Relaxed structures from a DFT study of a Si vacancy near the interface of SiO2 on Si(001) under 1.5% biaxial compression

They can include metastable forms and reference structures, such as a clean host or a free molecule. Learned potentials proposed many of the starting structures, and made any amorphous part.

A periodic cell (H6O69Si132, charge -2), relaxed in HSE06:
207
Lattice="10.7253 0 0 0 10.7253 0 0.5164 0.1638 30.357" pbc="T T T"
O 2.747 8.091 0.179
O 8.155 2.699 0.276
Si 4.338 4.073 0.678
Si 1.602 7.01 0.664
Si 3.862 9.201 0.676
Si 1.249 1.336 0.784
Si 7.12 1.549 0.843
Si 9.262 3.763 0.875
Si 7.306 7.308 0.866
Si 8.988 9.013 0.857
Si 2.748 5.346 1.914
Si 2.769 0.068 2.023
Si 5.446 8.117 2.049
Si 5.574 2.754 2.128
Si 8.181 5.475 2.054
Si 0.077 8.11 2.059
Si 8.159 10.735 2.222
Si 10.716 2.615 2.258
Si 4.133 1.398 3.408
Si 1.424 4.067 3.421
Si 4.086 6.691 3.376
Si 1.418 9.47 3.431
Si 6.854 4.138 3.488
Si 9.546 6.724 3.483
Si 6.711 9.448 3.509
Si 9.444 1.331 3.668
Si 2.78 2.731 4.785
Si 5.434 5.417 4.815
Si 2.72 8.054 4.785
Si 8.128 8.074 4.807
Si 5.418 0.076 4.856
Si 8.141 2.809 4.934
Si 0.125 5.397 4.88
Si 0.126 10.727 4.913
Si 1.447 1.413 6.209
Si 6.776 1.414 6.209
Si 4.094 4.074 6.186
Si 6.795 6.725 6.196
Si 4.076 9.406 6.157
Si 9.489 9.382 6.221
Si 9.466 4.177 6.336
Si 1.355 6.796 6.29
Si 5.466 8.103 7.523
Si 2.769 10.745 7.542
Si 8.127 10.747 7.53
Si 5.447 2.737 7.558
Si 10.818 2.741 7.593
Si 2.76 5.425 7.568
Si 8.171 5.618 7.759
Si 10.604 8.01 7.757
Si 4.159 1.327 8.886
Si 9.504 1.322 8.929
Si 6.843 4.048 8.894
Si 4.173 6.72 8.924
Si 7.032 9.185 8.879
Si 1.429 9.372 8.877
Si 1.369 4.142 8.957
Si 8.865 7.344 9.577
Si 5.577 10.648 10.176
Si 2.802 2.712 10.25
Si 8.174 2.688 10.288
Si 5.542 5.367 10.289
Si 10.651 5.556 10.281
Si 2.787 8.042 10.27
Si 10.856 10.68 10.288
Si 9.493 9.073 11.339
Si 7.125 6.699 11.398
Si 1.531 1.298 11.601
Si 6.822 1.289 11.615
Si 4.216 3.983 11.623
Si 1.503 6.609 11.639
Si 4.205 9.384 11.581
Si 9.582 3.998 11.653
Si 5.659 8.002 12.77
Si 8.174 10.492 12.757
Si 10.827 7.949 12.91
Si 10.938 2.613 12.966
Si 2.92 5.31 13.004
Si 8.205 5.324 12.986
Si 2.875 10.712 13.009
Si 5.514 2.659 13.06
Si 9.498 1.152 14.088
Si 4.346 6.74 14.239
Si 1.469 9.257 14.207
Si 1.579 3.944 14.35
Si 6.838 9.309 14.301
Si 6.897 4.038 14.417
Si 9.537 6.65 14.397
Si 4.169 1.334 14.477
Si 8.284 2.531 15.545
Si 10.771 10.521 15.495
Si 2.863 7.996 15.561
Si 10.957 5.294 15.675
Si 5.551 10.671 15.745
Si 5.745 5.619 15.764
Si 8.156 8.005 15.751
Si 3.031 2.863 15.886
O 1.058 0.806 16.294
Si 9.948 3.559 16.821
Si 7.19 1.093 17.012
Si 4.202 4.511 16.977
Si 1.811 6.44 16.963
Si 3.979 9.441 16.984
Si 9.294 9.547 17.007
Si 0.812 1.97 17.382
O 2.337 2.531 17.401
Si 6.84 6.981 17.423
O 3.007 5.488 17.543
O 8.261 10.702 17.564
H 3.061 10.388 17.673
H 9.448 3.928 18.154
O 6.683 1.931 18.328
O 4.977 3.947 18.299
O 1.138 7.108 18.295
O 9.859 8.821 18.375
Si 5.288 8.371 18.546
O 11.001 1.268 18.744
Si 6.246 3.309 19.036
O 9.503 6.271 19.137
Si 10.53 7.529 19.075
O 7.496 4.339 19.152
Si 7.919 5.906 19.312
O 5.876 9.646 19.441
O 4.647 7.376 19.711
Si 10.722 1.237 20.318
O 5.766 3.012 20.54
O 10.965 7.969 20.577
O 9.146 1.167 20.735
O 0.61 2.579 20.938
O 7.667 6.24 20.913
Si 5.52 10.224 20.908
O 0.689 10.612 20.897
O 4.508 0.754 20.958
O 3.19 2.982 21.244
Si 4.468 7.51 21.312
Si 4.63 2.301 21.418
Si 10.78 9.26 21.517
O 6.88 10.728 21.6
O 2.961 7.108 21.723
O 4.804 9.034 21.745
O 9.186 9.482 21.734
Si 8.447 0.19 21.829
O 1.458 4.885 21.8
Si 1.721 3.275 21.854
O 5.444 6.54 22.148
Si 6.952 6.016 22.349
Si 2.268 5.989 22.649
O 6.923 4.465 22.826
O 0.756 9.045 22.946
O 5.138 2.467 22.952
O 8.654 0.777 23.316
O 1.528 2.655 23.332
O 3.411 5.161 23.434
O 7.625 6.854 23.57
Si 6.137 3.425 23.79
O 1.351 6.665 23.786
H 1.946 3.065 24.092
Si 0.649 8.055 24.205
O 7.162 2.498 24.61
O 9.853 7.729 24.553
Si 8.002 1.132 24.741
O 5.299 4.252 24.903
Si 8.434 7.118 24.946
Si 3.883 5.011 24.959
O 7.039 10.644 25.237
O 1.337 8.74 25.471
O 4.025 6.454 25.646
O 2.729 4.106 25.652
O 9.215 1.383 25.772
O 8.608 5.727 25.767
O 7.746 8.203 25.934
O 5.261 8.762 26.094
Si 6.736 9.423 26.259
H 2.816 10.562 26.37
O 0.734 2.646 26.501
Si 4.403 7.556 26.768
Si 2.051 9.378 26.771
Si 9.96 2.193 26.946
Si 2.011 3.508 26.971
O 9.139 3.556 27.251
Si 8.818 5.145 27.267
O 3.057 8.23 27.347
O 3.065 2.543 27.71
O 5.194 4.113 27.759
O 6.854 10.016 27.764
O 1.622 4.723 27.947
O 5.241 6.779 27.913
O 0.946 9.802 27.866
O 10.044 5.958 27.963
O 5.335 1.421 28.09
O 7.469 5.378 28.109
O 10.084 1.181 28.198
Si 4.513 2.774 28.386
Si 5.903 5.405 28.461
Si 6.083 0.203 28.868
Si 0.55 5.465 28.908
Si 10.799 10.644 28.939
O 9.73 9.65 29.629
O 1.318 6.656 29.666
O 5.014 10.011 29.655
H 7.555 7.238 29.784
O 7.115 0.881 29.887
O 10.675 4.405 29.947
O 4.378 3.067 29.963
O 0.991 0.452 30.139
O 5.678 5.3 30.06
H 2.314 2.528 30.254

A periodic cell (H6O69Si132, charge -3, net moment 1 μB), relaxed in HSE06:
207
Lattice="10.7253 0 0 0 10.7253 0 0.5164 0.1638 30.357" pbc="T T T"
O 2.809 8.078 0.183
O 8.208 2.69 0.284
Si 4.403 4.068 0.68
Si 1.666 6.998 0.68
Si 3.918 9.191 0.691
Si 1.311 1.324 0.781
Si 7.171 1.544 0.857
Si 9.318 3.748 0.89
Si 7.387 7.296 0.862
Si 9.061 9.003 0.857
Si 2.826 5.337 1.924
Si 2.82 0.055 2.038
Si 5.53 8.113 2.039
Si 5.632 2.756 2.149
Si 8.247 5.465 2.067
Si 0.148 8.103 2.072
Si 8.214 10.712 2.215
Si 0.051 2.589 2.256
Si 4.192 1.385 3.423
Si 1.498 4.039 3.408
Si 4.201 6.681 3.369
Si 6.927 4.135 3.512
Si 9.612 6.719 3.493
Si 1.494 9.445 3.459
Si 6.77 9.443 3.527
Si 9.507 1.29 3.656
Si 2.843 2.718 4.8
Si 2.88 8.06 4.771
Si 8.193 8.07 4.821
Si 5.479 0.073 4.887
Si 8.207 2.76 4.915
Si 0.209 5.373 4.854
Si 5.532 5.432 4.859
Si 0.173 10.694 4.931
Si 1.51 1.374 6.208
Si 6.846 1.404 6.243
Si 4.183 4.06 6.19
Si 1.543 6.744 6.191
Si 4.196 9.387 6.237
Si 9.567 4.097 6.279
Si 6.881 6.764 6.265
Si 9.518 9.371 6.262
Si 0.158 2.689 7.594
Si 5.516 2.751 7.594
Si 2.874 5.408 7.581
Si 0.15 8.007 7.59
Si 2.819 10.73 7.57
Si 8.161 10.747 7.604
Si 8.274 5.497 7.678
Si 5.616 8.152 7.679
Si 4.155 1.375 8.905
Si 1.514 4.036 8.923
Si 1.436 9.418 8.934
Si 9.55 1.322 8.963
Si 6.887 4.091 8.955
Si 4.223 6.757 8.964
Si 9.516 6.916 9.151
Si 7.037 9.39 9.155
Si 2.817 2.673 10.299
Si 8.169 2.671 10.313
Si 10.872 5.359 10.255
Si 5.626 5.48 10.35
Si 2.786 8.06 10.294
Si 5.485 10.77 10.252
Si 10.643 10.503 10.356
Si 8.794 8.67 10.934
Si 1.404 1.239 11.542
Si 4.213 4.053 11.623
Si 7.066 6.912 11.596
Si 4.136 9.44 11.633
Si 6.773 1.346 11.692
Si 9.537 4.028 11.653
Si 1.46 6.665 11.664
Si 10.553 7.972 12.709
Si 8.084 10.42 12.692
Si 10.862 2.594 12.941
Si 5.506 8.061 12.916
Si 2.861 5.339 13.007
Si 8.168 5.376 13.008
Si 2.737 10.724 13.021
Si 5.445 2.713 13.092
Si 9.383 1.124 14.031
Si 1.265 9.21 14.092
Si 1.51 3.94 14.318
Si 4.21 6.765 14.317
Si 6.846 4.073 14.421
Si 9.519 6.677 14.399
Si 6.754 9.387 14.355
Si 4.083 1.344 14.469
Si 10.669 10.522 15.449
Si 8.2 2.513 15.517
Si 2.679 8.027 15.55
Si 10.894 5.276 15.674
Si 8.097 8.024 15.734
Si 5.685 5.645 15.776
Si 5.433 10.696 15.803
Si 2.967 2.884 15.862
O 0.999 0.773 16.249
Si 9.872 3.527 16.792
Si 7.11 1.099 17.021
Si 4.143 4.52 16.973
Si 1.736 6.431 16.964
Si 3.833 9.444 16.995
Si 9.221 9.562 16.997
Si 0.748 1.944 17.329
O 2.263 2.525 17.368
Si 6.775 7.019 17.411
O 2.962 5.513 17.544
O 8.18 10.704 17.576
H 2.945 10.359 17.764
H 9.389 3.888 18.138
O 4.899 3.933 18.306
O 1.077 7.086 18.314
O 6.653 1.951 18.354
O 9.817 8.845 18.369
Si 5.203 8.379 18.524
O 10.966 1.255 18.718
Si 6.189 3.33 19.032
O 7.424 4.376 19.147
O 9.435 6.291 19.13
Si 10.47 7.542 19.064
Si 7.848 5.943 19.295
O 5.787 9.666 19.42
O 4.626 7.374 19.727
Si 10.694 1.239 20.286
O 5.725 3.04 20.55
O 10.911 7.975 20.572
O 9.121 1.173 20.72
O 0.584 2.581 20.915
O 7.622 6.267 20.912
Si 5.481 10.233 20.895
O 0.662 10.621 20.882
O 4.478 0.768 20.983
O 3.16 2.987 21.277
Si 4.45 7.518 21.321
Si 4.606 2.315 21.43
Si 10.756 9.271 21.504
O 6.857 10.725 21.572
O 2.941 7.116 21.734
Si 8.419 0.204 21.813
Si 1.677 3.28 21.845
O 1.429 4.892 21.79
O 4.782 9.045 21.753
O 9.168 9.5 21.756
O 5.422 6.56 22.185
Si 6.934 6.032 22.351
Si 2.242 5.99 22.641
O 6.918 4.476 22.825
O 0.759 9.055 22.923
O 5.129 2.477 22.963
O 8.615 0.81 23.298
O 1.454 2.674 23.329
O 3.381 5.162 23.433
O 7.631 6.855 23.576
Si 6.132 3.439 23.79
O 1.317 6.663 23.776
H 1.9 3.069 24.081
Si 0.651 8.072 24.185
O 7.148 2.515 24.628
O 9.85 7.785 24.55
Si 7.999 1.152 24.738
O 5.298 4.28 24.895
Si 8.449 7.132 24.942
Si 3.876 5.025 24.951
O 7.056 10.653 25.25
O 1.369 8.745 25.443
O 4.021 6.47 25.635
O 2.742 4.106 25.655
O 9.229 1.407 25.752
O 8.668 5.746 25.761
O 7.749 8.199 25.94
O 5.273 8.773 26.104
Si 6.752 9.428 26.268
H 2.853 10.56 26.343
O 0.765 2.635 26.509
Si 2.075 9.385 26.746
Si 4.415 7.559 26.765
Si 9.981 2.197 26.938
Si 2.04 3.503 26.979
O 9.176 3.57 27.243
Si 8.861 5.161 27.263
O 3.069 8.235 27.343
O 3.103 2.545 27.714
O 5.236 4.108 27.749
O 0.963 9.819 27.824
O 6.887 10.013 27.773
O 1.652 4.72 27.949
O 5.254 6.771 27.901
O 10.083 5.963 27.979
O 5.371 1.415 28.082
O 7.499 5.397 28.081
O 10.09 1.179 28.185
Si 4.556 2.771 28.384
Si 5.937 5.406 28.45
Si 6.119 0.206 28.878
Si 0.591 5.463 28.922
Si 10.839 10.655 28.922
O 9.793 9.651 29.627
O 1.373 6.643 29.681
O 5.052 10.015 29.664
H 7.636 7.219 29.781
O 7.15 0.895 29.89
O 4.444 3.062 29.961
O 10.717 4.394 29.95
O 5.731 5.296 30.049
O 1.063 0.475 30.087
H 2.395 2.531 30.28

A periodic cell (H6O69Si132, charge -4), relaxed in HSE06:
207
Lattice="10.7253 0 0 0 10.7253 0 0.5164 0.1638 30.357" pbc="T T T"
O 2.782 8.059 0.165
O 8.183 2.66 0.268
Si 4.375 4.045 0.688
Si 1.641 6.984 0.681
Si 3.889 9.173 0.688
Si 1.289 1.302 0.791
Si 7.139 1.524 0.859
Si 9.285 3.722 0.887
Si 7.351 7.266 0.857
Si 9.023 8.97 0.855
Si 2.794 5.314 1.915
Si 2.792 0.029 2.044
Si 5.499 8.092 2.034
Si 8.209 5.431 2.064
Si 0.118 8.082 2.068
Si 5.601 2.734 2.153
Si 8.171 10.677 2.207
Si 10.739 2.561 2.257
Si 4.173 1.353 3.429
Si 1.47 4.01 3.397
Si 4.165 6.657 3.361
Si 6.897 4.102 3.528
Si 9.575 6.692 3.479
Si 1.454 9.424 3.466
Si 6.733 9.414 3.537
Si 9.473 1.242 3.646
Si 2.812 2.692 4.793
Si 0.174 5.34 4.837
Si 8.165 8.035 4.823
Si 2.857 8.051 4.764
Si 5.442 0.039 4.908
Si 8.133 2.653 4.914
Si 5.509 5.431 4.859
Si 0.114 10.648 4.953
Si 1.473 1.344 6.198
Si 4.157 4.042 6.173
Si 9.533 3.998 6.204
Si 1.516 6.719 6.165
Si 6.861 1.264 6.316
Si 6.785 6.823 6.286
Si 4.215 9.302 6.263
Si 9.391 9.396 6.301
Si 5.476 2.677 7.543
Si 8.18 5.382 7.521
Si 10.828 8.013 7.521
Si 2.826 10.71 7.528
Si 10.821 2.628 7.59
Si 2.869 5.417 7.563
Si 5.83 8.411 7.835
Si 7.816 10.378 7.844
Si 9.381 1.212 8.834
Si 4.278 6.837 8.83
Si 4.19 1.294 8.921
Si 1.494 4.014 8.865
Si 6.839 4.027 8.896
Si 9.486 6.719 8.936
Si 1.445 9.376 8.883
Si 7.946 8.227 9.888
Si 5.684 10.557 9.976
Si 2.838 2.671 10.232
Si 10.867 5.338 10.225
Si 5.52 5.417 10.239
Si 2.843 8.07 10.24
Si 10.795 10.698 10.242
Si 8.146 2.63 10.26
Si 6.683 1.291 11.545
Si 6.937 6.799 11.501
Si 9.372 9.271 11.458
Si 4.206 9.523 11.504
Si 1.472 1.322 11.572
Si 4.189 4.035 11.595
Si 9.515 4.008 11.598
Si 1.488 6.682 11.585
Si 5.507 8.109 12.826
Si 8.074 10.658 12.84
Si 10.882 2.663 12.936
Si 8.174 5.391 12.944
Si 10.75 7.983 12.862
Si 5.476 2.711 13.039
Si 2.873 5.373 12.97
Si 2.822 10.749 12.981
Si 9.434 1.272 14.139
Si 1.391 9.305 14.171
Si 1.54 3.989 14.309
Si 4.242 6.813 14.268
Si 6.765 9.375 14.328
Si 6.847 4.107 14.383
Si 9.498 6.688 14.381
Si 4.117 1.381 14.451
Si 10.704 10.575 15.477
Si 8.21 2.63 15.591
Si 2.767 8.07 15.582
Si 10.924 5.329 15.654
Si 5.697 5.683 15.736
Si 8.107 8.046 15.739
Si 5.479 10.732 15.771
Si 2.991 2.913 15.853
O 1.019 0.801 16.324
Si 9.914 3.614 16.835
Si 4.163 4.56 16.944
Si 7.132 1.139 17.025
Si 1.766 6.477 16.953
Si 3.913 9.492 17.013
Si 9.236 9.593 16.99
Si 0.774 2.008 17.36
O 2.291 2.582 17.376
Si 6.785 7.03 17.409
O 2.975 5.537 17.534
O 8.206 10.743 17.574
H 3.017 10.414 17.764
H 9.508 4 18.2
O 4.93 3.978 18.276
O 1.088 7.114 18.306
O 6.636 1.951 18.374
O 9.827 8.872 18.364
Si 5.253 8.406 18.542
O 10.982 1.34 18.758
Si 6.193 3.352 19.024
O 7.448 4.377 19.146
O 9.442 6.322 19.139
Si 10.48 7.568 19.055
Si 7.857 5.951 19.289
O 5.848 9.676 19.457
O 4.645 7.405 19.736
Si 10.681 1.277 20.316
O 5.699 3.086 20.539
O 10.924 8.002 20.564
O 9.103 1.192 20.731
O 7.621 6.265 20.909
Si 5.489 10.257 20.912
O 0.646 10.649 20.894
O 4.483 0.792 20.959
O 0.546 2.607 20.988
O 3.136 2.99 21.272
Si 4.459 7.545 21.328
Si 4.593 2.338 21.416
Si 10.745 9.289 21.501
O 6.844 10.76 21.622
O 2.952 7.13 21.735
O 9.152 9.507 21.736
Si 8.414 0.216 21.828
O 1.431 4.914 21.808
O 4.77 9.076 21.763
Si 1.673 3.302 21.88
O 5.434 6.594 22.196
Si 6.939 6.042 22.352
Si 2.254 6.011 22.652
O 6.905 4.487 22.829
O 5.115 2.492 22.949
O 0.736 9.07 22.924
O 8.639 0.799 23.315
O 1.48 2.706 23.369
O 3.389 5.173 23.436
O 7.654 6.86 23.567
Si 6.121 3.441 23.787
O 1.334 6.691 23.784
H 1.918 3.115 24.119
Si 0.652 8.094 24.195
O 7.139 2.504 24.605
O 9.86 7.784 24.573
Si 7.989 1.142 24.744
O 5.286 4.269 24.9
Si 8.453 7.131 24.949
Si 3.866 5.019 24.961
O 7.035 10.644 25.236
O 1.383 8.787 25.43
O 2.719 4.101 25.646
O 4.007 6.462 25.643
O 9.206 1.396 25.765
O 8.656 5.739 25.758
O 7.739 8.2 25.932
O 5.26 8.758 26.096
Si 6.734 9.423 26.266
H 2.855 10.573 26.39
O 0.743 2.626 26.503
Si 4.401 7.552 26.775
Si 2.067 9.395 26.764
Si 9.964 2.188 26.951
Si 2.017 3.495 26.977
O 9.154 3.561 27.236
Si 8.841 5.152 27.265
O 3.052 8.229 27.341
O 3.084 2.536 27.697
O 5.208 4.1 27.738
O 0.932 9.808 27.819
O 6.864 10.01 27.765
O 1.625 4.714 27.938
O 5.238 6.762 27.904
O 10.061 5.954 27.974
O 5.345 1.401 28.062
O 7.471 5.382 28.064
O 10.073 1.167 28.189
Si 4.535 2.759 28.379
Si 5.913 5.39 28.456
Si 6.087 0.195 28.877
Si 0.564 5.448 28.928
Si 10.811 10.637 28.934
O 9.762 9.63 29.619
O 5.016 9.998 29.645
O 1.348 6.629 29.672
H 7.6 7.201 29.771
O 7.117 0.887 29.877
O 4.421 3.045 29.95
O 10.684 4.368 29.936
O 5.709 5.271 30.046
O 1.046 0.453 30.084
H 2.367 2.505 30.28

A periodic cell (H6O69Si132), relaxed in HSE06:
207
Lattice="10.7253 0 0 0 10.7253 0 0.5164 0.1638 30.357" pbc="T T T"
O 2.783 8.063 0.166
O 8.188 2.673 0.259
Si 4.367 4.047 0.627
Si 1.634 6.982 0.62
Si 3.897 9.178 0.636
Si 1.276 1.292 0.731
Si 7.147 1.522 0.801
Si 9.302 3.735 0.836
Si 7.345 7.264 0.824
Si 9.014 8.97 0.809
Si 2.786 5.316 1.864
Si 2.803 0.043 1.984
Si 8.217 5.438 2.021
Si 0.112 8.08 2.017
Si 5.494 8.093 1.995
Si 5.599 2.725 2.086
Si 0.039 2.586 2.205
Si 8.183 10.689 2.166
Si 4.15 6.654 3.3
Si 4.164 1.372 3.374
Si 1.48 4.022 3.363
Si 6.891 4.094 3.443
Si 9.588 6.688 3.44
Si 1.466 9.432 3.384
Si 6.731 9.429 3.475
Si 9.492 1.269 3.581
Si 2.824 8.032 4.702
Si 8.161 8.047 4.746
Si 5.438 0.058 4.84
Si 2.818 2.7 4.762
Si 8.171 2.711 4.843
Si 0.185 5.342 4.808
Si 5.465 5.374 4.758
Si 0.178 10.703 4.853
Si 1.518 6.708 6.149
Si 6.812 6.705 6.117
Si 9.513 9.376 6.136
Si 1.493 1.362 6.181
Si 6.8 1.39 6.197
Si 4.15 4.035 6.157
Si 9.557 4.018 6.195
Si 4.111 9.384 6.154
Si 8.172 5.394 7.505
Si 10.837 8.027 7.495
Si 5.512 8.062 7.511
Si 8.174 10.726 7.503
Si 0.136 2.658 7.585
Si 5.486 2.733 7.573
Si 2.848 5.389 7.56
Si 2.78 10.713 7.561
Si 4.18 1.313 8.884
Si 9.486 1.296 8.944
Si 1.448 4.069 8.902
Si 6.862 4.079 8.931
Si 4.207 6.742 8.942
Si 9.32 6.913 8.86
Si 7.032 9.219 8.863
Si 1.402 9.36 8.916
Si 10.737 5.468 10.231
Si 5.584 10.649 10.232
Si 2.827 2.687 10.288
Si 8.159 2.684 10.304
Si 5.71 5.569 10.326
Si 2.791 8.057 10.285
Si 10.639 10.506 10.322
Si 1.402 1.25 11.583
Si 4.259 4.104 11.618
Si 9.519 4.054 11.646
Si 1.448 6.668 11.632
Si 9.079 8.956 11.63
Si 4.151 9.433 11.624
Si 6.772 1.346 11.663
Si 7.199 7.053 11.698
Si 10.882 2.657 12.949
Si 2.868 5.361 12.998
Si 10.72 7.918 12.964
Si 5.534 8.125 12.961
Si 8.035 10.603 12.957
Si 2.791 10.758 13.027
Si 5.466 2.734 13.09
Si 8.22 5.409 13.057
Si 9.451 1.254 14.162
Si 1.379 9.288 14.205
Si 1.539 3.971 14.337
Si 4.242 6.771 14.322
Si 6.854 4.111 14.444
Si 4.108 1.384 14.489
Si 9.525 6.656 14.534
Si 6.727 9.401 14.485
Si 10.718 10.573 15.518
Si 8.221 2.607 15.616
Si 2.759 8.045 15.607
Si 10.947 5.271 15.743
Si 5.7 5.671 15.802
Si 8.111 8.047 15.823
Si 2.985 2.914 15.891
Si 5.422 10.756 15.875
O 1.06 0.831 16.275
Si 9.92 3.558 16.898
Si 4.17 4.539 17.01
Si 1.775 6.46 17.015
Si 7.121 1.145 17.08
Si 3.856 9.477 17.068
Si 9.259 9.6 17.057
Si 0.794 1.96 17.403
O 2.3 2.572 17.398
Si 6.786 7.023 17.465
O 2.998 5.539 17.574
O 8.206 10.747 17.573
H 2.914 10.37 17.79
H 9.473 3.953 18.241
O 4.942 3.944 18.307
O 1.092 7.136 18.323
O 6.666 1.962 18.411
O 9.847 8.881 18.406
Si 5.225 8.401 18.587
O 10.998 1.216 18.738
Si 6.212 3.351 19.087
O 7.46 4.384 19.139
O 9.451 6.328 19.128
Si 10.494 7.573 19.114
Si 7.879 5.945 19.342
O 5.824 9.687 19.438
O 4.633 7.388 19.745
Si 10.718 1.241 20.323
O 5.731 3.088 20.587
O 10.94 7.995 20.606
O 9.142 1.176 20.724
O 0.605 2.611 20.875
O 7.634 6.262 20.93
Si 5.502 10.259 20.924
O 0.692 10.633 20.925
O 4.505 0.798 20.965
O 3.167 3.003 21.272
Si 4.453 7.536 21.353
Si 4.608 2.335 21.457
Si 10.778 9.288 21.557
O 6.878 10.743 21.587
O 2.943 7.137 21.743
Si 8.44 0.218 21.835
Si 1.683 3.303 21.839
O 1.438 4.914 21.772
O 4.789 9.067 21.756
O 9.186 9.512 21.769
O 5.433 6.572 22.188
Si 6.937 6.03 22.378
Si 2.248 5.999 22.646
O 6.916 4.476 22.84
O 5.129 2.479 22.985
O 0.771 9.061 22.969
O 8.636 0.834 23.308
O 1.435 2.681 23.306
O 3.392 5.162 23.418
O 7.641 6.867 23.574
Si 6.134 3.44 23.815
O 1.327 6.658 23.787
H 1.876 3.055 24.072
Si 0.658 8.059 24.22
O 7.147 2.512 24.649
O 9.859 7.762 24.575
Si 7.988 1.142 24.746
O 5.295 4.289 24.909
Si 3.864 5.017 24.944
Si 8.451 7.12 24.949
O 7.038 10.632 25.212
O 1.374 8.723 25.479
O 2.726 4.081 25.622
O 3.981 6.456 25.646
O 9.201 1.363 25.785
O 8.636 5.717 25.75
O 7.746 8.183 25.944
O 5.261 8.752 26.071
Si 6.737 9.409 26.231
H 2.841 10.568 26.365
O 0.74 2.613 26.486
Si 4.404 7.551 26.755
Si 2.082 9.38 26.767
Si 9.966 2.177 26.939
Si 2.017 3.481 26.939
Si 8.836 5.134 27.246
O 9.163 3.548 27.254
O 3.083 8.242 27.372
O 3.074 2.523 27.688
O 5.205 4.099 27.737
O 6.868 9.999 27.74
O 1.636 4.701 27.916
O 5.254 6.767 27.892
O 0.97 9.801 27.858
O 10.053 5.951 27.959
O 5.353 1.41 28.06
O 7.485 5.366 28.089
O 10.097 1.177 28.208
Si 4.524 2.758 28.348
Si 5.918 5.394 28.423
Si 6.1 0.191 28.826
Si 0.573 5.45 28.869
Si 10.802 10.622 28.916
O 1.347 6.636 29.636
O 9.732 9.608 29.59
O 5.033 10.005 29.631
H 7.594 7.184 29.747
O 7.132 0.862 29.858
O 4.392 3.04 29.935
O 10.717 4.393 29.931
O 5.703 5.282 30.033
O 0.964 0.388 30.167
H 2.337 2.452 30.166
